Relaxed structures: In0.0625Al0.625Ga0.3125Sb/Al0.4375Ga0.5625Sb on GaSb(001)

Each layer is strained to the substrate's lattice, and an alloy is one quasirandom cell.

A superlattice of the two layers (Al25Ga21In2Sb48), relaxed in r2SCAN:
96
Lattice="8.6394 0 0 0 8.6394 0 0 0 37.1661" pbc="T T T"
Al 4.342 4.333 0.773
Al 8.618 4.334 0.766
Al 4.342 8.625 0.781
Al 8.618 8.625 0.774
Sb 2.158 4.409 2.27
Sb 2.158 8.544 2.281
Sb 6.482 0.005 2.368
Sb 6.482 4.317 2.355
In 2.16 2.163 3.896
Ga 6.481 2.169 3.908
Ga 2.16 6.469 3.908
Al 6.481 6.473 3.912
Sb 4.404 2.166 5.523
Sb 8.556 2.165 5.525
Sb 0.011 6.47 5.46
Sb 4.31 6.47 5.459
Ga 4.328 4.329 7.025
Ga 8.632 4.329 7.026
Al 4.329 8.626 7.029
Al 8.631 8.626 7.029
Sb 2.161 0.01 8.572
Sb 2.161 4.314 8.557
Sb 6.48 4.332 8.567
Sb 6.48 8.628 8.581
Ga 2.16 2.167 10.112
Al 6.48 2.164 10.114
Al 2.16 6.479 10.117
Al 6.48 6.477 10.114
Sb 0.009 2.162 11.668
Sb 4.311 2.162 11.666
Sb 4.333 6.478 11.657
Sb 8.627 6.478 11.658
Al 4.333 4.328 13.214
Al 8.626 4.329 13.216
Al 4.333 8.631 13.213
Al 8.626 8.631 13.215
Sb 2.161 4.408 14.724
Sb 2.161 8.548 14.725
Sb 6.477 0.013 14.795
Sb 6.477 4.311 14.794
In 2.161 2.159 16.345
Ga 6.473 2.163 16.35
Al 6.478 6.481 16.341
Ga 2.166 6.477 16.352
Sb 0.004 6.48 17.887
Sb 4.319 6.48 17.902
Sb 4.403 2.159 17.978
Sb 8.549 2.159 17.968
Ga 4.335 4.338 19.468
Al 8.628 4.34 19.467
Ga 4.335 8.622 19.472
Al 8.628 8.62 19.468
Sb 2.172 4.326 20.991
Sb 6.471 4.339 21.024
Sb 2.169 8.632 20.995
Sb 6.473 8.62 21.029
Al 2.167 2.163 22.538
Ga 6.47 2.163 22.539
Ga 2.17 6.476 22.537
Ga 6.472 6.476 22.564
Sb 4.328 2.16 24.088
Sb 8.629 2.167 24.071
Sb 0.006 6.473 24.069
Sb 4.315 6.479 24.085
Ga 4.323 4.323 25.612
Ga 8.637 4.324 25.608
Ga 4.324 8.637 25.614
Al 8.637 8.637 25.612
Sb 2.169 0.002 27.147
Sb 2.162 4.318 27.139
Sb 6.478 4.327 27.148
Sb 6.47 8.63 27.157
Al 2.166 2.162 28.692
Al 6.473 2.161 28.696
Al 2.164 6.478 28.688
Ga 6.469 6.476 28.691
Sb 0.002 2.16 30.233
Sb 4.326 6.477 30.243
Sb 8.628 6.479 30.222
Sb 4.317 2.163 30.252
Ga 4.322 4.323 31.783
Al 8.637 4.323 31.775
Ga 4.322 8.637 31.78
Al 8.636 8.636 31.774
Sb 6.472 0.006 33.317
Sb 2.167 4.328 33.317
Sb 6.472 4.314 33.318
Sb 2.166 8.63 33.316
Ga 6.472 6.48 34.831
Al 2.166 2.159 34.859
Ga 6.472 2.159 34.86
Ga 2.166 6.48 34.857
Sb 4.325 2.158 36.413
Sb 8.632 2.158 36.401
Sb 4.34 6.481 36.379
Sb 8.619 6.481 36.367
